Relaxed structures from a DFT study of Cl substituting for Si at the Σ5 (210)[001] symmetric tilt grain boundary in fluorite NiSi2

They can include metastable forms and reference structures, such as a clean host or a free molecule. Learned potentials proposed many of the starting structures, and made any amorphous part.

A periodic cell (ClNi84Si167), relaxed in r2SCAN with the first 42 atoms held:
252
Lattice="10.7722 0 0 5.3861 12.0437 0 0 0 25.7388" pbc="T T T"
Si 12.147 4.046 0.102
Si 4.014 4.057 0.12
Ni 2.696 5.966 0.09
Si 9.455 10.068 0.102
Si 12.093 10.079 0.12
Ni 10.775 11.988 0.09
Si 9.263 4.115 0.163
Si 6.57 10.136 0.163
Si 6.797 3.93 0.279
Si 14.876 9.952 0.279
Ni 10.621 0.058 0.409
Ni 7.928 6.08 0.409
Si 1.195 1.73 1.262
Si 4.316 1.717 1.298
Si 9.155 1.817 1.287
Si 12.395 7.739 1.298
Si 6.462 7.84 1.287
Si 9.274 7.751 1.262
Ni 6.696 1.787 1.36
Ni 4.003 7.809 1.36
Ni 10.716 3.628 1.915
Ni 8.023 9.65 1.915
Ni 5.268 3.761 1.99
Ni 13.347 9.783 1.99
Si 3.988 5.501 23.761
Si 6.817 5.533 23.784
Si 9.336 5.643 23.813
Si 12.13 5.596 23.805
Si 12.068 11.523 23.761
Si 9.437 11.618 23.805
Si 14.896 11.555 23.784
Si 6.643 11.665 23.813
Ni 5.478 3.757 24.126
Ni 10.667 3.772 24.136
Ni 7.974 9.794 24.136
Ni 13.557 9.779 24.126
Si 9.615 1.795 24.716
Si 6.922 7.817 24.716
Si 6.573 1.77 24.83
Si 3.88 7.792 24.83
Si 2.765 2.062 25.245
Si 10.844 8.084 25.245
Si 12.138 5.442 2.309
Si 3.983 5.641 2.288
Si 9.445 11.464 2.292
Si 12.06 11.66 2.277
Si 6.718 5.473 2.42
Si 9.368 5.469 2.357
Si 6.679 11.493 2.351
Si 14.797 11.493 2.418
Ni 2.704 1.207 3.006
Ni 10.773 7.226 3.014
Ni 8.145 1.22 3.198
Ni 5.455 7.234 3.219
Si 1.35 3.017 3.624
Si 6.713 2.995 3.59
Si 9.409 9.021 3.645
Si 14.793 9.008 3.592
Si 4.004 3.033 3.686
Si 9.441 3.022 3.712
Si 6.755 9.031 3.732
Si 12.087 9.04 3.684
Ni 2.661 4.87 4.149
Ni 10.731 10.881 4.125
Ni 8.094 4.838 4.198
Ni 5.411 10.857 4.19
Si 1.384 0.584 4.818
Si 4.029 0.605 4.814
Si 6.707 0.588 4.831
Si 9.456 6.602 4.835
Si 12.096 6.622 4.828
Si 9.467 0.583 4.859
Si 4.043 6.6 4.884
Si 6.757 6.593 4.906
Ni 10.838 2.392 5.445
Ni 5.369 2.388 5.473
Ni 8.122 8.385 5.501
Ni 13.457 8.393 5.479
Si 4.031 4.226 5.989
Si 6.733 4.19 5.994
Si 9.449 4.193 5.997
Si 12.144 4.22 5.993
Si 6.751 10.213 6.004
Si 9.44 10.229 5.967
Si 12.095 10.227 5.955
Si 14.819 10.197 5.975
Ni 10.784 5.979 6.642
Ni 8.111 12.004 6.616
Ni 13.45 11.995 6.593
Ni 5.391 5.968 6.69
Si 9.421 1.748 7.16
Si 1.402 1.773 7.193
Si 6.73 1.756 7.248
Si 4.043 1.778 7.268
Si 6.754 7.749 7.275
Si 9.429 7.746 7.271
Si 4.033 7.767 7.295
Si 12.144 7.756 7.266
Ni 8.1 3.563 7.749
Ni 10.764 9.582 7.728
Ni 2.708 3.608 7.763
Ni 5.4 9.581 7.762
Si 9.447 5.348 8.434
Si 12.12 5.366 8.448
Si 6.756 11.372 8.397
Si 9.438 11.38 8.405
Si 12.094 11.382 8.36
Si 14.801 11.352 8.368
Si 4.075 5.339 8.518
Si 6.726 5.313 8.488
Ni 10.791 1.127 8.875
Ni 5.387 1.132 9.044
Ni 8.092 7.092 9.086
Ni 13.481 7.113 9.096
Si 9.463 2.912 9.512
Si 1.327 2.957 9.531
Si 9.43 8.947 9.549
Si 12.124 8.945 9.537
Si 6.77 2.949 9.634
Si 4.003 2.955 9.649
Si 6.74 8.922 9.559
Si 4.056 8.972 9.67
Ni 13.402 10.754 10.082
Ni 10.774 4.751 10.247
Ni 8.111 10.738 10.191
Ni 5.406 4.694 10.287
Si 9.46 0.422 10.669
Si 1.161 0.42 10.841
Si 4.054 0.509 10.836
Si 6.731 0.493 10.828
Si 12.188 6.522 10.939
Si 4.036 6.45 10.992
Si 6.802 6.394 10.984
Si 9.389 6.534 10.957
Ni 2.541 2.183 11.246
Ni 8.202 2.206 11.26
Ni 5.465 8.289 11.31
Ni 10.758 8.357 11.302
Si 9.26 4.174 11.838
Si 12.067 10.221 11.873
Si 6.571 10.255 11.855
Si 12.241 4.186 11.971
Si 9.447 10.252 11.987
Si 5.306 3.889 12.382
Ni 10.77 12.017 12.823
Ni 2.691 5.956 12.947
Si 4.048 1.892 12.98
Si 6.733 1.911 12.99
Si 6.918 7.878 13.046
Si 3.959 8.03 13.043
Cl 14.535 11.019 13.028
Si 9.57 1.985 13.075
Si 12.33 8.067 13.069
Si 1.348 2.038 13.2
Ni 8.3 5.869 13.171
Si 9.325 8.075 13.153
Ni 0.167 0.108 13.621
Si 6.881 4.273 14.129
Si 9.707 4.179 14.176
Si 3.777 4.255 14.193
Si 6.934 10.243 14.238
Ni 12.152 4.163 14.25
Ni 9.42 10.243 14.259
Si 11.775 10.313 14.309
Ni 8.123 2.403 14.827
Ni 10.877 8.237 14.84
Ni 5.505 8.322 14.791
Ni 2.866 2.221 14.901
Si 4.023 6.588 15.145
Si 4.124 0.329 15.195
Si 6.74 0.584 15.239
Si 12.187 6.359 15.151
Si 6.815 6.524 15.22
Si 9.437 6.533 15.289
Si 1.401 0.541 15.441
Si 9.458 0.557 15.399
Ni 5.378 4.803 15.89
Ni 13.362 10.858 15.994
Ni 10.702 4.776 16.105
Ni 8.051 10.792 16.156
Si 14.821 9.067 16.415
Si 1.38 3.007 16.488
Si 6.73 3.014 16.543
Si 9.462 9.01 16.49
Si 4.084 3 16.602
Si 9.416 2.967 16.637
Si 6.696 9.006 16.6
Si 12.142 8.99 16.581
Ni 13.497 7.157 16.999
Ni 5.416 1.159 17.056
Ni 8.07 7.172 17.069
Ni 10.779 1.196 17.195
Si 4.056 5.416 17.7
Si 6.697 5.422 17.712
Si 14.775 11.432 17.717
Si 9.402 5.422 17.789
Si 12.127 5.434 17.752
Si 6.708 11.446 17.808
Si 9.454 11.444 17.795
Si 12.101 11.424 17.776
Ni 2.706 3.643 18.375
Ni 8.021 3.628 18.386
Ni 10.772 9.619 18.397
Ni 5.33 9.651 18.369
Si 4.007 7.825 18.83
Si 1.362 1.84 18.932
Si 4.046 1.802 18.881
Si 6.716 1.787 18.894
Si 9.398 1.819 18.938
Si 6.71 7.833 18.87
Si 9.407 7.831 18.88
Si 12.146 7.803 18.86
Ni 8.063 0.021 19.547
Ni 5.365 6.051 19.508
Ni 2.708 0.046 19.575
Ni 10.778 6.066 19.554
Si 6.699 4.265 20.143
Si 9.417 4.277 20.13
Si 6.714 10.297 20.124
Si 14.791 10.273 20.142
Si 4.028 4.256 20.169
Si 12.119 4.263 20.161
Si 9.42 10.27 20.169
Si 12.104 10.259 20.173
Ni 13.461 8.43 20.641
Ni 8.041 8.458 20.637
Ni 5.374 2.418 20.653
Ni 10.752 2.456 20.673
Si 6.723 0.639 21.329
Si 9.407 0.658 21.319
Si 4.038 6.662 21.305
Si 6.699 6.678 21.301
Si 9.427 6.717 21.339
Si 1.349 0.694 21.351
Si 4.016 0.67 21.387
Si 12.089 6.694 21.372
Ni 8.069 4.925 21.901
Ni 5.382 10.94 21.909
Ni 2.682 4.902 21.954
Ni 10.76 10.915 21.957
Si 6.746 3.057 22.433
Si 9.389 3.101 22.427
Si 6.7 9.112 22.416
Si 14.822 9.073 22.426
Si 4.04 3.052 22.517
Si 12.086 3.09 22.526
Si 9.383 9.101 22.512
Si 12.127 9.064 22.511
Ni 2.657 1.31 23.142
Ni 8.068 1.269 23.121
Ni 5.374 7.287 23.116
Ni 10.734 7.33 23.138

A periodic cell (ClNi84Si167), relaxed in r2SCAN with the first 42 atoms held:
252
Lattice="10.7722 0 0 5.3861 12.0437 0 0 0 25.7388" pbc="T T T"
Si 12.147 4.046 0.102
Si 4.014 4.057 0.12
Ni 2.696 5.966 0.09
Si 9.455 10.068 0.102
Si 12.093 10.079 0.12
Ni 10.775 11.988 0.09
Si 9.263 4.115 0.163
Si 6.57 10.136 0.163
Si 6.797 3.93 0.279
Si 14.876 9.952 0.279
Ni 10.621 0.058 0.409
Ni 7.928 6.08 0.409
Si 1.195 1.73 1.262
Si 4.316 1.717 1.298
Si 9.155 1.817 1.287
Si 12.395 7.739 1.298
Si 6.462 7.84 1.287
Si 9.274 7.751 1.262
Ni 6.696 1.787 1.36
Ni 4.003 7.809 1.36
Ni 10.716 3.628 1.915
Ni 8.023 9.65 1.915
Ni 5.268 3.761 1.99
Ni 13.347 9.783 1.99
Si 3.988 5.501 23.761
Si 6.817 5.533 23.784
Si 9.336 5.643 23.813
Si 12.13 5.596 23.805
Si 12.068 11.523 23.761
Si 9.437 11.618 23.805
Si 14.896 11.555 23.784
Si 6.643 11.665 23.813
Ni 5.478 3.757 24.126
Ni 10.667 3.772 24.136
Ni 7.974 9.794 24.136
Ni 13.557 9.779 24.126
Si 9.615 1.795 24.716
Si 6.922 7.817 24.716
Si 6.573 1.77 24.83
Si 3.88 7.792 24.83
Si 2.765 2.062 25.245
Si 10.844 8.084 25.245
Si 12.142 5.438 2.293
Si 3.981 5.635 2.273
Si 9.446 11.458 2.306
Si 12.063 11.662 2.283
Si 6.722 5.467 2.418
Si 9.373 5.468 2.352
Si 6.676 11.486 2.355
Si 14.801 11.49 2.42
Ni 2.696 1.196 3.01
Ni 10.787 7.218 3.008
Ni 8.155 1.207 3.212
Ni 5.45 7.228 3.209
Si 6.718 2.98 3.587
Si 12.106 2.993 3.642
Si 9.433 9.026 3.615
Si 14.79 9.004 3.594
Si 4.013 3.006 3.679
Si 9.452 3.005 3.734
Si 6.75 9.031 3.705
Si 12.091 9.036 3.687
Ni 2.66 4.845 4.118
Ni 10.744 10.876 4.139
Ni 8.11 4.827 4.187
Ni 5.405 10.845 4.196
Si 1.379 0.567 4.827
Si 4.022 0.583 4.821
Si 9.475 6.584 4.828
Si 12.112 6.601 4.818
Si 6.74 0.559 4.865
Si 9.457 0.561 4.898
Si 4.023 6.583 4.852
Si 6.774 6.582 4.874
Ni 8.152 8.394 5.424
Ni 5.386 2.35 5.463
Ni 10.82 2.353 5.494
Ni 13.452 8.381 5.483
Si 4.034 4.186 5.948
Si 6.748 4.156 5.964
Si 9.452 4.185 6.02
Si 12.15 4.189 5.968
Si 6.76 10.186 5.99
Si 9.456 10.214 5.982
Si 12.11 10.22 5.98
Si 14.812 10.19 5.981
Ni 5.382 5.936 6.637
Ni 10.818 5.948 6.625
Ni 8.095 11.976 6.629
Ni 13.472 11.965 6.658
Si 6.726 7.765 7.139
Si 1.361 1.709 7.247
Si 9.489 7.758 7.189
Si 4.082 1.706 7.257
Si 6.744 1.72 7.264
Si 9.438 1.721 7.265
Si 4.042 7.742 7.265
Si 12.13 7.755 7.283
Ni 2.72 3.528 7.697
Ni 8.094 3.539 7.73
Ni 5.401 9.569 7.742
Ni 10.786 9.595 7.754
Si 4.035 5.301 8.429
Si 6.753 5.283 8.403
Si 12.151 5.315 8.415
Si 9.421 11.34 8.431
Si 6.753 11.355 8.408
Si 9.487 5.332 8.488
Si 12.165 11.321 8.475
Si 14.805 11.316 8.451
Ni 8.071 7.15 8.823
Ni 10.768 1.064 9.043
Ni 5.415 1.051 9.056
Ni 13.482 7.104 9.059
Si 1.42 2.862 9.504
Si 4.053 2.899 9.548
Si 6.794 8.933 9.507
Si 6.773 2.91 9.622
Si 9.446 2.946 9.586
Si 4.076 8.918 9.618
Si 9.4 8.914 9.556
Si 12.093 8.939 9.62
Ni 5.339 4.67 10.19
Ni 8.066 10.771 10.244
Ni 10.962 4.6 10.25
Ni 13.499 10.679 10.261
Si 6.645 6.497 10.528
Si 6.649 0.287 10.946
Si 1.302 0.498 10.885
Si 4.127 0.458 10.891
Si 3.989 6.416 10.936
Si 12.101 6.54 10.852
Si 9.599 0.224 10.976
Ni 8.133 2.004 11.184
Ni 2.713 2.218 11.243
Ni 5.504 8.238 11.252
Ni 10.677 8.302 11.269
Cl 8.287 5.607 11.565
Si 6.506 10.228 11.824
Si 1.929 4.294 11.878
Si 9.531 10.22 11.965
Si 5.38 3.944 12.349
Si 10.431 3.777 12.363
Si 13.335 9.918 12.361
Si 6.698 1.921 12.929
Ni 5.377 0.006 12.989
Si 9.487 1.722 12.972
Si 4.12 1.947 13.003
Ni 2.771 6.129 13.043
Si 12.084 7.93 13.002
Si 4.056 8.03 12.982
Si 1.343 2.018 13.091
Si 6.754 8.017 13.128
Si 9.447 8.134 13.228
Ni 5.552 11.954 13.278
Ni 8.105 6.263 13.74
Ni 12.168 4.231 14.146
Si 3.793 4.285 14.171
Si 6.814 4.364 14.197
Si 7.035 10.21 14.153
Ni 9.447 10.242 14.239
Si 11.875 10.333 14.199
Si 14.883 10.349 14.16
Si 9.401 4.389 14.316
Ni 8.101 2.413 14.741
Ni 2.81 2.252 14.838
Ni 10.958 8.339 14.936
Ni 5.337 8.511 14.875
Si 4.086 0.371 15.158
Si 6.681 0.613 15.174
Si 9.477 0.595 15.246
Si 12.174 6.396 15.16
Si 3.995 6.623 15.191
Si 1.355 0.553 15.298
Si 6.651 6.678 15.4
Si 9.511 6.674 15.457
Ni 5.325 4.828 15.932
Ni 13.437 10.924 15.919
Ni 10.724 4.812 16.106
Ni 7.997 10.836 16.107
Si 1.377 3.044 16.455
Si 6.711 3.026 16.505
Si 9.44 9.08 16.502
Si 4.028 3.009 16.574
Si 9.401 3.017 16.566
Si 6.692 9.056 16.645
Si 12.174 9.079 16.626
Si 14.761 9.102 16.577
Ni 5.389 1.181 17.01
Ni 13.48 7.196 17.035
Ni 10.753 1.211 17.061
Ni 8.05 7.246 17.163
Si 4.023 5.432 17.736
Si 6.691 5.451 17.725
Si 12.111 11.481 17.726
Si 14.775 11.492 17.727
Si 9.392 5.464 17.794
Si 12.119 5.455 17.77
Si 6.684 11.485 17.781
Si 9.421 11.485 17.758
Ni 8.018 3.65 18.339
Ni 2.685 3.65 18.374
Ni 5.312 9.689 18.403
Ni 10.774 9.691 18.386
Si 4.04 1.822 18.864
Si 6.696 1.815 18.863
Si 9.397 1.839 18.875
Si 1.326 1.854 18.868
Si 4.008 7.833 18.887
Si 12.117 7.842 18.879
Si 6.69 7.877 18.933
Si 9.418 7.888 18.922
Ni 2.682 0.074 19.545
Ni 8.053 0.051 19.521
Ni 5.362 6.064 19.523
Ni 10.766 6.094 19.562
Si 6.702 4.273 20.133
Si 9.403 4.295 20.113
Si 6.714 10.325 20.138
Si 4.017 4.261 20.167
Si 12.105 4.279 20.158
Si 9.412 10.31 20.166
Si 12.102 10.292 20.179
Si 14.766 10.307 20.161
Ni 5.371 2.429 20.639
Ni 10.735 2.461 20.629
Ni 8.048 8.497 20.666
Ni 13.446 8.45 20.653
Si 1.339 0.713 21.34
Si 6.722 0.656 21.319
Si 9.395 0.674 21.307
Si 4.025 6.671 21.32
Si 6.708 6.692 21.309
Si 9.417 6.734 21.349
Si 4.003 0.685 21.371
Si 12.085 6.703 21.38
Ni 8.068 4.928 21.895
Ni 5.373 10.96 21.91
Ni 2.675 4.905 21.952
Ni 10.754 10.935 21.956
Si 6.741 3.061 22.426
Si 9.39 3.103 22.414
Si 6.691 9.132 22.428
Si 14.823 9.084 22.432
Si 4.04 3.054 22.512
Si 12.075 3.089 22.509
Si 9.389 9.116 22.524
Si 12.114 9.078 22.519
Ni 2.653 1.312 23.136
Ni 8.067 1.272 23.117
Ni 5.374 7.291 23.114
Ni 10.733 7.334 23.141

A periodic cell (ClNi84Si167), relaxed in r2SCAN with the first 42 atoms held:
252
Lattice="10.7722 0 0 5.3861 12.0437 0 0 0 25.7388" pbc="T T T"
Si 12.147 4.046 0.102
Si 4.014 4.057 0.12
Ni 2.696 5.966 0.09
Si 9.455 10.068 0.102
Si 12.093 10.079 0.12
Ni 10.775 11.988 0.09
Si 9.263 4.115 0.163
Si 6.57 10.136 0.163
Si 6.797 3.93 0.279
Si 14.876 9.952 0.279
Ni 10.621 0.058 0.409
Ni 7.928 6.08 0.409
Si 1.195 1.73 1.262
Si 4.316 1.717 1.298
Si 9.155 1.817 1.287
Si 12.395 7.739 1.298
Si 6.462 7.84 1.287
Si 9.274 7.751 1.262
Ni 6.696 1.787 1.36
Ni 4.003 7.809 1.36
Ni 10.716 3.628 1.915
Ni 8.023 9.65 1.915
Ni 5.268 3.761 1.99
Ni 13.347 9.783 1.99
Si 3.988 5.501 23.761
Si 6.817 5.533 23.784
Si 9.336 5.643 23.813
Si 12.13 5.596 23.805
Si 12.068 11.523 23.761
Si 9.437 11.618 23.805
Si 14.896 11.555 23.784
Si 6.643 11.665 23.813
Ni 5.478 3.757 24.126
Ni 10.667 3.772 24.136
Ni 7.974 9.794 24.136
Ni 13.557 9.779 24.126
Si 9.615 1.795 24.716
Si 6.922 7.817 24.716
Si 6.573 1.77 24.83
Si 3.88 7.792 24.83
Si 2.765 2.062 25.245
Si 10.844 8.084 25.245
Si 12.136 5.446 2.306
Si 3.985 5.644 2.288
Si 9.446 11.466 2.303
Si 12.061 11.662 2.286
Si 6.716 5.477 2.422
Si 9.371 5.473 2.359
Si 6.676 11.494 2.357
Si 14.796 11.496 2.42
Ni 2.7 1.209 3.01
Ni 10.776 7.233 3.014
Ni 8.146 1.22 3.216
Ni 5.456 7.245 3.222
Si 6.714 2.999 3.593
Si 12.118 3.017 3.631
Si 9.417 9.033 3.649
Si 14.789 9.017 3.598
Si 4.003 3.034 3.687
Si 9.441 3.027 3.719
Si 6.756 9.043 3.738
Si 12.088 9.052 3.691
Ni 2.656 4.877 4.143
Ni 10.736 10.889 4.139
Ni 8.095 4.847 4.196
Ni 5.402 10.866 4.198
Si 1.379 0.591 4.826
Si 4.026 0.609 4.822
Si 9.455 6.617 4.835
Si 12.096 6.636 4.835
Si 6.718 0.587 4.865
Si 9.458 0.586 4.892
Si 4.035 6.612 4.878
Si 6.769 6.611 4.904
Ni 5.371 2.393 5.476
Ni 10.831 2.401 5.462
Ni 8.137 8.409 5.507
Ni 13.449 8.408 5.49
Si 4.033 4.238 5.98
Si 6.733 4.199 5.99
Si 9.446 4.211 6.001
Si 12.137 4.242 5.99
Si 6.752 10.226 6.008
Si 9.455 10.248 5.996
Si 12.095 10.239 5.985
Si 14.818 10.207 5.993
Ni 10.777 6.006 6.645
Ni 8.103 12.013 6.625
Ni 5.394 5.985 6.675
Ni 13.452 11.994 6.667
Si 1.406 1.789 7.205
Si 9.43 1.763 7.193
Si 4.036 1.79 7.269
Si 6.719 1.766 7.267
Si 4.036 7.781 7.283
Si 6.757 7.768 7.267
Si 9.44 7.787 7.287
Si 12.132 7.799 7.297
Ni 2.708 3.635 7.749
Ni 8.094 3.579 7.752
Ni 5.413 9.594 7.768
Ni 10.775 9.627 7.783
Si 9.441 5.375 8.434
Si 12.116 5.392 8.441
Si 6.771 11.385 8.419
Si 9.409 11.399 8.444
Si 14.836 11.37 8.417
Si 6.724 5.335 8.474
Si 4.072 5.364 8.496
Si 12.107 11.396 8.47
Ni 10.823 1.155 8.914
Ni 5.346 1.154 9.056
Ni 8.084 7.122 9.07
Ni 13.476 7.135 9.076
Si 9.461 2.947 9.516
Si 1.346 2.995 9.528
Si 3.998 2.996 9.639
Si 6.743 2.966 9.622
Si 6.741 8.939 9.583
Si 4.06 8.968 9.635
Si 9.429 8.978 9.593
Si 12.132 9.003 9.639
Ni 10.777 4.765 10.241
Ni 13.497 10.814 10.172
Ni 5.401 4.731 10.27
Ni 8.078 10.755 10.26
Si 9.514 0.55 10.701
Si 1.216 0.475 10.873
Si 4.058 0.513 10.901
Si 6.656 0.525 10.86
Si 9.369 6.536 10.939
Si 12.179 6.544 10.918
Si 6.789 6.434 10.952
Si 4.011 6.462 10.956
Ni 2.556 2.242 11.249
Ni 8.165 2.27 11.248
Ni 5.425 8.302 11.313
Ni 10.749 8.31 11.298
Si 9.232 4.222 11.84
Si 6.473 10.297 11.881
Si 12.233 4.218 11.969
Si 9.603 10.276 11.983
Si 5.285 3.94 12.365
Cl 13.529 10.853 12.413
Ni 13.444 5.995 12.94
Ni 5.323 0.054 13.041
Si 9.585 1.859 13.021
Si 4.029 1.955 12.985
Si 6.685 1.955 12.964
Si 6.907 7.916 13.035
Si 3.946 7.987 13.048
Si 12.242 8.04 13.053
Si 9.345 8.085 13.146
Si 1.293 2.041 13.174
Ni 8.239 5.916 13.248
Ni 5.591 11.97 13.545
Si 9.725 4.135 14.142
Si 6.873 4.258 14.117
Ni 12.144 4.176 14.236
Si 3.762 4.271 14.182
Si 7.027 10.201 14.197
Si 11.793 10.235 14.203
Si 14.995 10.214 14.189
Ni 9.427 10.216 14.257
Ni 8.13 2.367 14.775
Ni 5.508 8.358 14.827
Ni 2.827 2.248 14.883
Ni 10.837 8.222 14.889
Si 12.177 6.372 15.116
Si 4.086 0.357 15.179
Si 6.715 0.541 15.157
Si 6.822 6.52 15.228
Si 4.031 6.571 15.167
Si 9.47 0.521 15.261
Si 9.411 6.512 15.289
Si 1.406 0.539 15.389
Ni 13.444 10.777 15.849
Ni 5.389 4.79 15.883
Ni 10.697 4.782 16.085
Ni 8.037 10.798 16.147
Si 1.358 3.001 16.474
Si 6.745 2.984 16.51
Si 4.062 8.996 16.533
Si 9.447 9.019 16.505
Si 4.094 2.97 16.573
Si 9.4 2.973 16.599
Si 6.726 9.007 16.638
Si 12.131 8.974 16.576
Ni 5.441 1.123 17.014
Ni 13.502 7.144 17.004
Ni 10.741 1.163 17.108
Ni 8.066 7.171 17.084
Si 4.059 5.39 17.702
Si 6.699 5.409 17.712
Si 12.125 5.415 17.743
Si 12.14 11.393 17.696
Si 14.771 11.419 17.693
Si 9.4 5.417 17.779
Si 6.695 11.446 17.796
Si 9.458 11.441 17.777
Ni 2.707 3.61 18.355
Ni 8.022 3.617 18.367
Ni 5.328 9.641 18.389
Ni 10.791 9.63 18.384
Si 1.339 1.819 18.887
Si 4.063 1.781 18.859
Si 6.713 1.776 18.871
Si 9.399 1.805 18.896
Si 4.008 7.797 18.871
Si 6.712 7.819 18.89
Si 9.422 7.83 18.884
Si 12.146 7.797 18.861
Ni 8.062 0.003 19.503
Ni 5.364 6.031 19.512
Ni 10.783 6.055 19.548
Ni 2.7 0.042 19.554
Si 6.705 4.25 20.136
Si 9.413 4.271 20.118
Si 6.719 10.295 20.128
Si 14.786 10.27 20.149
Si 4.021 4.236 20.163
Si 12.124 4.25 20.15
Si 9.429 10.273 20.158
Si 12.104 10.257 20.176
Ni 5.377 2.407 20.642
Ni 10.747 2.443 20.642
Ni 8.053 8.458 20.637
Ni 13.456 8.424 20.65
Si 6.728 0.629 21.305
Si 9.402 0.648 21.295
Si 1.35 0.692 21.341
Si 4.037 6.652 21.314
Si 6.704 6.672 21.301
Si 9.433 6.71 21.338
Si 4.009 0.668 21.376
Si 12.087 6.684 21.374
Ni 8.072 4.919 21.898
Ni 5.381 10.941 21.909
Ni 2.679 4.892 21.951
Ni 10.756 10.917 21.958
Si 6.743 3.052 22.426
Si 9.396 3.094 22.415
Si 6.704 9.112 22.415
Si 14.824 9.072 22.43
Si 4.044 3.044 22.511
Si 12.079 3.081 22.514
Si 9.385 9.101 22.513
Si 12.123 9.065 22.513
Ni 2.655 1.308 23.139
Ni 8.07 1.264 23.106
Ni 5.377 7.287 23.114
Ni 10.735 7.329 23.138
